Relaxed crystal structures

Ba12MnRu3O28 (P1), relaxed in r2SCAN:
{"group": "P1", "cell": {"a": 9.673, "b": 9.563, "c": 9.695, "alpha": 68.73, "beta": 72.99, "gamma": 109.63}, "sites": [["Ba", "1a", 0, 0, 0], ["Ba", "1a", 0.5185, 0.4633, 0.05], ["Ba", "1a", 0.6974, 0.1713, 0.0325], ["Ba", "1a", 0.8129, 0.7896, 0.5211], ["Ba", "1a", 0.4943, 0.2871, 0.7211], ["Ba", "1a", 0.0083, 0.673, 0.8443], ["Ba", "1a", 0.4894, -0.058, 0.5559], ["Ba", "1a", 0.0163, 0.522, 0.4992], ["Ba", "1a", 0.1955, 0.1597, 0.5206], ["Ba", "1a", 0.3233, 0.8017, 0.0207], ["Ba", "1a", 0.0203, 0.2998, 0.2099], ["Ba", "1a", 0.4956, 0.659, 0.3386], ["Mn", "1a", 0.2815, -0.0129, 0.2619], ["Ru", "1a", 0.2519, 0.475, 0.7809], ["Ru", "1a", 0.7564, -0.0138, 0.7702], ["Ru", "1a", 0.7561, 0.4731, 0.2854], ["O", "1a", 0.2488, -0.0199, 0.7808], ["O", "1a", 0.7616, 0.486, 0.7749], ["O", "1a", 0.422, 0.1174, 0.2982], ["O", "1a", 0.6103, 0.7848, 0.7922], ["O", "1a", 0.298, 0.3563, 0.9411], ["O", "1a", 0.7612, 0.6607, 0.1324], ["O", "1a", 0.7604, 0.4006, 0.1267], ["O", "1a", 0.7635, 0.5505, 0.4333], ["O", "1a", 0.4035, 0.1141, 0.0438], ["O", "1a", 0.1165, 0.8553, 0.5069], ["O", "1a", 0.4805, 0.6067, 0.6339], ["O", "1a", 0.0253, 0.3311, 0.9235], ["O", "1a", 0.8988, 0.9004, 0.7956], ["O", "1a", 0.609, 0.0662, 0.7461], ["O", "1a", 0.7435, -0.0298, 0.2801], ["O", "1a", 0.2632, 0.4716, 0.2723], ["O", "1a", 0.8925, 0.1891, 0.749], ["O", "1a", 0.0834, 0.8589, 0.2348], ["O", "1a", 0.7323, 0.2666, 0.4153], ["O", "1a", 0.2248, 0.6296, 0.6258], ["O", "1a", 0.238, 0.3345, 0.6887], ["O", "1a", 0.2535, 0.6152, 0.8783], ["O", "1a", 0.8734, 0.0797, 0.541], ["O", "1a", 0.6433, 0.8898, 1.0032], ["O", "1a", 0.988, 0.5803, 0.187], ["O", "1a", 0.5242, 0.3751, 0.3937], ["O", "1a", 0.3182, 0.8177, 0.2929], ["O", "1a", 0.1351, 0.0656, 0.2916]]}

Ba12FeRu3O28 (P1), relaxed in r2SCAN:
{"group": "P1", "cell": {"a": 9.666, "b": 9.679, "c": 9.661, "alpha": 67.65, "beta": 73.22, "gamma": 109.71}, "sites": [["Ba", "1a", 0, 0, 0], ["Ba", "1a", 0.4767, 0.4919, -0.0013], ["Ba", "1a", 0.6968, 0.2052, -0.0023], ["Ba", "1a", 0.829, 0.8406, 0.4881], ["Ba", "1a", 0.5128, 0.336, 0.6819], ["Ba", "1a", 0.017, 0.7082, 0.8028], ["Ba", "1a", 0.5358, 0.0438, 0.4996], ["Ba", "1a", 0.0298, 0.566, 0.4637], ["Ba", "1a", 0.1998, 0.217, 0.4909], ["Ba", "1a", 0.3265, 0.8371, -0.0037], ["Ba", "1a", 0.0057, 0.337, 0.1837], ["Ba", "1a", 0.5007, 0.705, 0.3205], ["Fe", "1a", 0.2734, 0.0259, 0.228], ["Ru", "1a", 0.2548, 0.5114, 0.7557], ["Ru", "1a", 0.7732, 0.0273, 0.7513], ["Ru", "1a", 0.7543, 0.5209, 0.2425], ["O", "1a", 0.2711, 0.0187, 0.7489], ["O", "1a", 0.7778, 0.5428, 0.7218], ["O", "1a", 0.4123, 0.152, 0.2917], ["O", "1a", 0.6098, 0.8394, 0.7775], ["O", "1a", 0.218, 0.3157, 0.9322], ["O", "1a", 0.7285, 0.637, 0.0635], ["O", "1a", 0.7411, 0.3614, 0.1715], ["O", "1a", 0.7717, 0.6707, 0.3206], ["O", "1a", 0.4107, 0.185, 0.0092], ["O", "1a", 0.1479, 0.9255, 0.4613], ["O", "1a", 0.4885, 0.6231, 0.6491], ["O", "1a", 0.0193, 0.4095, 0.8734], ["O", "1a", 0.9168, 0.9401, 0.7568], ["O", "1a", 0.6261, 0.1135, 0.7628], ["O", "1a", 0.7549, 0.0105, 0.2636], ["O", "1a", 0.2629, 0.5263, 0.2399], ["O", "1a", 0.93, 0.2368, 0.6985], ["O", "1a", 0.1123, 0.8847, 0.2134], ["O", "1a", 0.7652, 0.3678, 0.4214], ["O", "1a", 0.2438, 0.6709, 0.5872], ["O", "1a", 0.2614, 0.4002, 0.6366], ["O", "1a", 0.2709, 0.627, 0.8705], ["O", "1a", 0.8634, 0.1162, 0.5169], ["O", "1a", 0.6956, 0.9321, 0.9844], ["O", "1a", 0.9869, 0.6454, 0.1128], ["O", "1a", 0.5244, 0.4046, 0.38], ["O", "1a", 0.3732, 0.9007, 0.2336], ["O", "1a", 0.1549, 0.1446, 0.252]]}

Ba12NiRu3O28 (P1), relaxed in r2SCAN:
{"group": "P1", "cell": {"a": 9.683, "b": 9.626, "c": 9.662, "alpha": 70.43, "beta": 72.78, "gamma": 111.56}, "sites": [["Ba", "1a", 0, 0, 0], ["Ba", "1a", 0.5151, 0.45, 0.0586], ["Ba", "1a", 0.6824, 0.1664, 0.0269], ["Ba", "1a", 0.8118, 0.8051, 0.5234], ["Ba", "1a", 0.5015, 0.2979, 0.7099], ["Ba", "1a", 0.0002, 0.6792, 0.8318], ["Ba", "1a", 0.4664, -0.0544, 0.5202], ["Ba", "1a", 0.0203, 0.5409, 0.486], ["Ba", "1a", 0.1924, 0.1692, 0.5146], ["Ba", "1a", 0.3304, 0.8132, 0.009], ["Ba", "1a", 0.012, 0.3051, 0.2063], ["Ba", "1a", 0.5025, 0.6731, 0.3242], ["Ni", "1a", 0.2716, -0.0077, 0.2549], ["Ru", "1a", 0.2468, 0.4722, 0.7831], ["Ru", "1a", 0.764, 0.0072, 0.758], ["Ru", "1a", 0.7584, 0.4788, 0.2821], ["O", "1a", 0.2445, -0.0238, 0.7726], ["O", "1a", 0.7631, 0.5016, 0.7735], ["O", "1a", 0.4307, 0.1423, 0.2797], ["O", "1a", 0.5953, 0.8485, 0.7505], ["O", "1a", 0.3039, 0.3733, 0.9379], ["O", "1a", 0.7764, 0.6621, 0.1169], ["O", "1a", 0.7771, 0.3963, 0.13], ["O", "1a", 0.7629, 0.5688, 0.4234], ["O", "1a", 0.3911, 0.1255, 0.0322], ["O", "1a", 0.1297, 0.8712, 0.4866], ["O", "1a", 0.4752, 0.6126, 0.6298], ["O", "1a", 0.0187, 0.3104, 0.9286], ["O", "1a", 0.8855, 0.8947, 0.7696], ["O", "1a", 0.632, 0.1093, 0.7744], ["O", "1a", 0.7396, -0.0332, 0.2755], ["O", "1a", 0.2692, 0.491, 0.2623], ["O", "1a", 0.9256, 0.2051, 0.7244], ["O", "1a", 0.0882, 0.8607, 0.2326], ["O", "1a", 0.7062, 0.2698, 0.434], ["O", "1a", 0.2087, 0.6083, 0.6303], ["O", "1a", 0.2398, 0.3234, 0.6984], ["O", "1a", 0.2321, 0.6076, 0.882], ["O", "1a", 0.8808, 0.106, 0.5253], ["O", "1a", 0.6647, 0.8931, 0.9905], ["O", "1a", 0.9913, 0.5798, 0.1999], ["O", "1a", 0.5249, 0.3916, 0.3736], ["O", "1a", 0.3575, 0.8521, 0.2717], ["O", "1a", 0.1356, 0.0854, 0.2819]]}

Ba12CoRu3O28 (P1), relaxed in r2SCAN:
{"group": "P1", "cell": {"a": 9.688, "b": 9.605, "c": 9.665, "alpha": 69.98, "beta": 72.64, "gamma": 111.05}, "sites": [["Ba", "1a", 0, 0, 0], ["Ba", "1a", 0.519, 0.4587, 0.0525], ["Ba", "1a", 0.6897, 0.1707, 0.0226], ["Ba", "1a", 0.813, 0.8011, 0.5255], ["Ba", "1a", 0.5018, 0.2974, 0.7123], ["Ba", "1a", 0.0032, 0.6758, 0.8352], ["Ba", "1a", 0.4799, -0.0513, 0.5331], ["Ba", "1a", 0.014, 0.5313, 0.4919], ["Ba", "1a", 0.1946, 0.1695, 0.5167], ["Ba", "1a", 0.3297, 0.8108, 0.0097], ["Ba", "1a", 0.0123, 0.3043, 0.2075], ["Ba", "1a", 0.5026, 0.6692, 0.3307], ["Co", "1a", 0.2766, -0.0081, 0.2574], ["Ru", "1a", 0.2503, 0.476, 0.7802], ["Ru", "1a", 0.7647, 0.0013, 0.7629], ["Ru", "1a", 0.7587, 0.4793, 0.2818], ["O", "1a", 0.2489, -0.0181, 0.7754], ["O", "1a", 0.7607, 0.4958, 0.7748], ["O", "1a", 0.4278, 0.1353, 0.2857], ["O", "1a", 0.596, 0.8307, 0.7657], ["O", "1a", 0.3, 0.3696, 0.9394], ["O", "1a", 0.7754, 0.6625, 0.1153], ["O", "1a", 0.7737, 0.3926, 0.1334], ["O", "1a", 0.7616, 0.5719, 0.4205], ["O", "1a", 0.3942, 0.1226, 0.0374], ["O", "1a", 0.1289, 0.8684, 0.492], ["O", "1a", 0.4804, 0.6148, 0.6314], ["O", "1a", 0.0217, 0.3208, 0.9235], ["O", "1a", 0.8897, 0.8935, 0.7753], ["O", "1a", 0.6313, 0.102, 0.7718], ["O", "1a", 0.7394, -0.0292, 0.278], ["O", "1a", 0.2681, 0.4878, 0.2628], ["O", "1a", 0.9252, 0.2015, 0.7283], ["O", "1a", 0.0872, 0.8641, 0.237], ["O", "1a", 0.7131, 0.2728, 0.4367], ["O", "1a", 0.2185, 0.6176, 0.6215], ["O", "1a", 0.244, 0.3313, 0.692], ["O", "1a", 0.2411, 0.6163, 0.8745], ["O", "1a", 0.8769, 0.0986, 0.5302], ["O", "1a", 0.6652, 0.8925, 0.9963], ["O", "1a", 0.9918, 0.5821, 0.1958], ["O", "1a", 0.525, 0.3885, 0.3752], ["O", "1a", 0.3436, 0.8449, 0.2734], ["O", "1a", 0.1397, 0.0826, 0.2836]]}

Ba12CuRu3O28 (P1), relaxed in r2SCAN:
{"group": "P1", "cell": {"a": 9.741, "b": 9.63, "c": 9.718, "alpha": 69.73, "beta": 72.33, "gamma": 111.14}, "sites": [["Ba", "1a", 0, 0, 0], ["Ba", "1a", 0.5082, 0.4636, 0.0574], ["Ba", "1a", 0.6809, 0.1845, 0.0224], ["Ba", "1a", 0.7929, 0.7976, 0.5456], ["Ba", "1a", 0.4901, 0.2953, 0.7202], ["Ba", "1a", -0.009, 0.6832, 0.844], ["Ba", "1a", 0.457, -0.0304, 0.5306], ["Ba", "1a", -0.001, 0.5391, 0.4991], ["Ba", "1a", 0.1817, 0.1819, 0.5181], ["Ba", "1a", 0.3207, 0.8132, 0.0215], ["Ba", "1a", 0.004, 0.3162, 0.2172], ["Ba", "1a", 0.4869, 0.6693, 0.3348], ["Cu", "1a", 0.2571, -0.0051, 0.2653], ["Ru", "1a", 0.2445, 0.4924, 0.7795], ["Ru", "1a", 0.7578, 0.0059, 0.7741], ["Ru", "1a", 0.7471, 0.4866, 0.2875], ["O", "1a", 0.2431, -0.0094, 0.7766], ["O", "1a", 0.7551, 0.5024, 0.7738], ["O", "1a", 0.4204, 0.1493, 0.2821], ["O", "1a", 0.5859, 0.8115, 0.8092], ["O", "1a", 0.3395, 0.4149, 0.8978], ["O", "1a", 0.7586, 0.6631, 0.1183], ["O", "1a", 0.7693, 0.3956, 0.143], ["O", "1a", 0.7381, 0.5835, 0.4223], ["O", "1a", 0.3839, 0.1233, 0.0362], ["O", "1a", 0.1163, 0.8776, 0.4991], ["O", "1a", 0.4679, 0.6768, 0.6066], ["O", "1a", 0.0265, 0.3059, 0.9434], ["O", "1a", 0.8915, 0.9068, 0.7784], ["O", "1a", 0.6219, 0.0996, 0.7794], ["O", "1a", 0.7384, -0.0121, 0.2847], ["O", "1a", 0.2566, 0.4922, 0.2653], ["O", "1a", 0.9236, 0.2119, 0.7283], ["O", "1a", 0.0697, 0.8602, 0.2509], ["O", "1a", 0.7111, 0.2868, 0.4462], ["O", "1a", 0.1748, 0.6057, 0.6487], ["O", "1a", 0.258, 0.3653, 0.6751], ["O", "1a", 0.2184, 0.6124, 0.8914], ["O", "1a", 0.8558, 0.0928, 0.5441], ["O", "1a", 0.678, 0.9155, 1.0044], ["O", "1a", 0.9797, 0.6003, 0.1992], ["O", "1a", 0.513, 0.3815, 0.381], ["O", "1a", 0.3471, 0.8563, 0.2786], ["O", "1a", 0.1222, 0.0904, 0.2875]]}

Ba12Ru3VO28 (P1), relaxed in r2SCAN:
{"group": "P1", "cell": {"a": 9.75, "b": 9.644, "c": 9.821, "alpha": 70.31, "beta": 72.37, "gamma": 110.56}, "sites": [["Ba", "1a", 0, 0, 0], ["Ba", "1a", 0.3986, 0.4079, -0.0009], ["Ba", "1a", 0.649, 0.1526, 0.023], ["Ba", "1a", 0.7445, 0.7786, 0.4919], ["Ba", "1a", 0.4724, 0.2084, 0.6935], ["Ba", "1a", -0.0981, 0.701, 0.8305], ["Ba", "1a", 0.3869, -0.0846, 0.5125], ["Ba", "1a", -0.0323, 0.5217, 0.5044], ["Ba", "1a", 0.1468, 0.1704, 0.4839], ["Ba", "1a", 0.2497, 0.742, 0.0249], ["Ba", "1a", -0.0734, 0.2584, 0.2135], ["Ba", "1a", 0.4628, 0.6536, 0.2964], ["V", "1a", 0.2277, -0.0313, 0.2349], ["Ru", "1a", 0.1877, 0.4599, 0.7511], ["Ru", "1a", 0.6948, -0.0365, 0.7578], ["Ru", "1a", 0.7051, 0.4525, 0.2775], ["O", "1a", 0.1887, -0.0525, 0.7669], ["O", "1a", 0.6974, 0.4584, 0.7765], ["O", "1a", 0.3628, 0.1247, 0.257], ["O", "1a", 0.5103, 0.9246, 0.7268], ["O", "1a", 0.2697, 0.3146, 0.8169], ["O", "1a", 0.7476, 0.6621, 0.1313], ["O", "1a", 0.7457, 0.4055, 0.1054], ["O", "1a", 0.6936, 0.5091, 0.4444], ["O", "1a", 0.336, 0.0616, 0.0227], ["O", "1a", 0.0499, 0.8585, 0.4978], ["O", "1a", 0.4058, 0.6327, 0.598], ["O", "1a", -0.0244, 0.2789, 0.9119], ["O", "1a", 0.6477, 0.7423, 0.7966], ["O", "1a", 0.7335, 0.1788, 0.7247], ["O", "1a", 0.6872, -0.0413, 0.2599], ["O", "1a", 0.2296, 0.4561, 0.2282], ["O", "1a", 0.8776, -0.0092, 0.7884], ["O", "1a", 0.0185, 0.815, 0.2533], ["O", "1a", 0.6459, 0.2286, 0.4112], ["O", "1a", 0.106, 0.6044, 0.6916], ["O", "1a", 0.1656, 0.4027, 0.5948], ["O", "1a", 0.2065, 0.5235, 0.9072], ["O", "1a", 0.8283, 0.0564, 0.5352], ["O", "1a", 0.5626, 0.8755, 0.9817], ["O", "1a", 0.925, 0.5241, 0.2324], ["O", "1a", 0.4806, 0.3722, 0.3643], ["O", "1a", 0.2756, 0.807, 0.2992], ["O", "1a", 0.075, 0.0577, 0.2511]]}

Ba12TiRu3O28 (P1), relaxed in r2SCAN:
{"group": "P1", "cell": {"a": 9.649, "b": 9.732, "c": 9.651, "alpha": 67.1, "beta": 74.08, "gamma": 109.12}, "sites": [["Ba", "1a", 0, 0, 0], ["Ba", "1a", 0.4753, 0.4362, 0.0437], ["Ba", "1a", 0.6829, 0.1845, -0.0013], ["Ba", "1a", 0.7959, 0.7894, 0.5146], ["Ba", "1a", 0.4904, 0.2995, 0.6864], ["Ba", "1a", -0.0089, 0.6738, 0.8186], ["Ba", "1a", 0.4929, -0.0274, 0.5432], ["Ba", "1a", -0.0276, 0.5018, 0.4784], ["Ba", "1a", 0.1702, 0.1761, 0.5188], ["Ba", "1a", 0.2997, 0.802, 0.0151], ["Ba", "1a", -0.0106, 0.3076, 0.1986], ["Ba", "1a", 0.4758, 0.6621, 0.3267], ["Ti", "1a", 0.2264, -0.0263, 0.2716], ["Ru", "1a", 0.2363, 0.4873, 0.7595], ["Ru", "1a", 0.7476, -0.0144, 0.7743], ["Ru", "1a", 0.734, 0.4882, 0.2495], ["O", "1a", 0.2464, -0.014, 0.7682], ["O", "1a", 0.7368, 0.4972, 0.7498], ["O", "1a", 0.4346, 0.1081, 0.2888], ["O", "1a", 0.586, 0.7847, 0.8232], ["O", "1a", 0.261, 0.3312, 0.9225], ["O", "1a", 0.7068, 0.6388, 0.0923], ["O", "1a", 0.7483, 0.3873, 0.12], ["O", "1a", 0.7289, 0.5918, 0.3756], ["O", "1a", 0.3748, 0.1251, 0.0197], ["O", "1a", 0.0937, 0.8898, 0.5022], ["O", "1a", 0.4619, 0.6374, 0.6225], ["O", "1a", 0.0088, 0.3423, 0.9052], ["O", "1a", 0.8941, 0.9039, 0.7868], ["O", "1a", 0.6017, 0.0734, 0.7738], ["O", "1a", 0.756, -0.0172, 0.2717], ["O", "1a", 0.2248, 0.4945, 0.2665], ["O", "1a", 0.9081, 0.1972, 0.7149], ["O", "1a", 0.0684, 0.83, 0.2506], ["O", "1a", 0.7208, 0.3015, 0.4208], ["O", "1a", 0.1804, 0.6051, 0.6048], ["O", "1a", 0.2521, 0.3647, 0.6521], ["O", "1a", 0.2387, 0.6178, 0.8588], ["O", "1a", 0.8287, 0.0637, 0.5435], ["O", "1a", 0.6818, 0.9148, 1.0014], ["O", "1a", 0.9625, 0.6039, 0.1466], ["O", "1a", 0.4971, 0.3607, 0.365], ["O", "1a", 0.3813, 0.8932, 0.2322], ["O", "1a", 0.1546, 0.1399, 0.2592]]}

Ba12Ru3MoO28 (P1), relaxed in r2SCAN:
{"group": "P1", "cell": {"a": 9.815, "b": 9.79, "c": 9.775, "alpha": 70.11, "beta": 71.51, "gamma": 110.6}, "sites": [["Ba", "1a", 0, 0, 0], ["Ba", "1a", 0.4097, 0.4242, 0.0054], ["Ba", "1a", 0.6707, 0.1859, -0.0148], ["Ba", "1a", 0.7683, 0.7564, 0.5066], ["Ba", "1a", 0.4957, 0.2905, 0.6683], ["Ba", "1a", -0.0664, 0.6493, 0.8218], ["Ba", "1a", 0.4221, -0.0636, 0.4883], ["Ba", "1a", 0.0227, 0.5215, 0.483], ["Ba", "1a", 0.1707, 0.1549, 0.5057], ["Ba", "1a", 0.2559, 0.7777, -0.0153], ["Ba", "1a", -0.0712, 0.2426, 0.283], ["Ba", "1a", 0.4958, 0.6869, 0.2188], ["Mo", "1a", 0.2272, -0.0236, 0.2244], ["Ru", "1a", 0.2135, 0.4692, 0.7473], ["Ru", "1a", 0.7105, -0.0314, 0.7507], ["Ru", "1a", 0.7163, 0.4709, 0.2448], ["O", "1a", 0.2202, -0.0268, 0.7441], ["O", "1a", 0.7132, 0.4683, 0.7479], ["O", "1a", 0.3911, 0.145, 0.2284], ["O", "1a", 0.5258, 0.753, 0.9028], ["O", "1a", 0.1273, 0.3217, 0.9718], ["O", "1a", 0.6357, 0.5388, 0.1009], ["O", "1a", 0.7728, 0.3528, 0.1452], ["O", "1a", 0.6628, 0.5899, 0.3465], ["O", "1a", 0.2944, 0.1147, 0.0053], ["O", "1a", 0.1108, 0.8505, 0.4833], ["O", "1a", 0.4297, 0.5329, 0.7072], ["O", "1a", -0.0024, 0.4071, 0.7834], ["O", "1a", 0.8441, 0.8784, 0.7092], ["O", "1a", 0.5734, 0.0562, 0.8014], ["O", "1a", 0.7165, -0.027, 0.2476], ["O", "1a", 0.2102, 0.4672, 0.2483], ["O", "1a", 0.8938, 0.1838, 0.6009], ["O", "1a", 0.04, 0.7998, 0.2546], ["O", "1a", 0.7969, 0.4018, 0.3872], ["O", "1a", 0.2958, 0.6226, 0.5234], ["O", "1a", 0.2047, 0.2996, 0.698], ["O", "1a", 0.2239, 0.6434, 0.7925], ["O", "1a", 0.6666, -0.0373, 0.5786], ["O", "1a", 0.7512, 0.9725, 0.9271], ["O", "1a", 0.9228, 0.6646, 0.0855], ["O", "1a", 0.5045, 0.2852, 0.4009], ["O", "1a", 0.3472, 0.8695, 0.2061], ["O", "1a", 0.0691, 0.0522, 0.3162]]}

Ba12Ru3WO28 (P-1), relaxed in r2SCAN:
{"group": "P-1", "cell": {"a": 9.638, "b": 9.761, "c": 9.815, "alpha": 109.08, "beta": 110.79, "gamma": 107.99}, "sites": [["Ba", "2i", 0.042, 0.733, 0.2927], ["Ba", "2i", 0.1883, 0.2436, 0.4514], ["Ba", "2i", 0.2114, 0.7459, 0.9439], ["Ba", "2i", 0.2841, 0.4629, 0.2121], ["Ba", "2i", 0.2873, 0.061, 0.752], ["Ba", "2i", 0.4454, 0.7347, 0.6866], ["Ru", "1a", 0, 0, 0], ["Ru", "1e", 0.5, 0.5, 0], ["Ru", "1f", 0.5, 0, 0.5], ["W", "1g", 0, 0.5, 0.5], ["O", "1b", 0, 0, 0.5], ["O", "1c", 0, 0.5, 0], ["O", "1d", 0.5, 0, 0], ["O", "1h", 0.5, 0.5, 0.5], ["O", "2i", 0.0115, 0.8343, 0.0514], ["O", "2i", 0.087, 0.4554, 0.3493], ["O", "2i", 0.0883, 0.9441, 0.8641], ["O", "2i", 0.1364, 0.7351, 0.592], ["O", "2i", 0.1812, 0.501, 0.6641], ["O", "2i", 0.216, 0.1521, 0.1798], ["O", "2i", 0.2918, 0.4879, 0.9565], ["O", "2i", 0.3152, 0.0321, 0.4691], ["O", "2i", 0.3633, 0.7758, 0.4127], ["O", "2i", 0.4108, 0.3531, 0.7766], ["O", "2i", 0.4438, 0.3252, 0.0443], ["O", "2i", 0.4534, 0.9631, 0.2855]]}
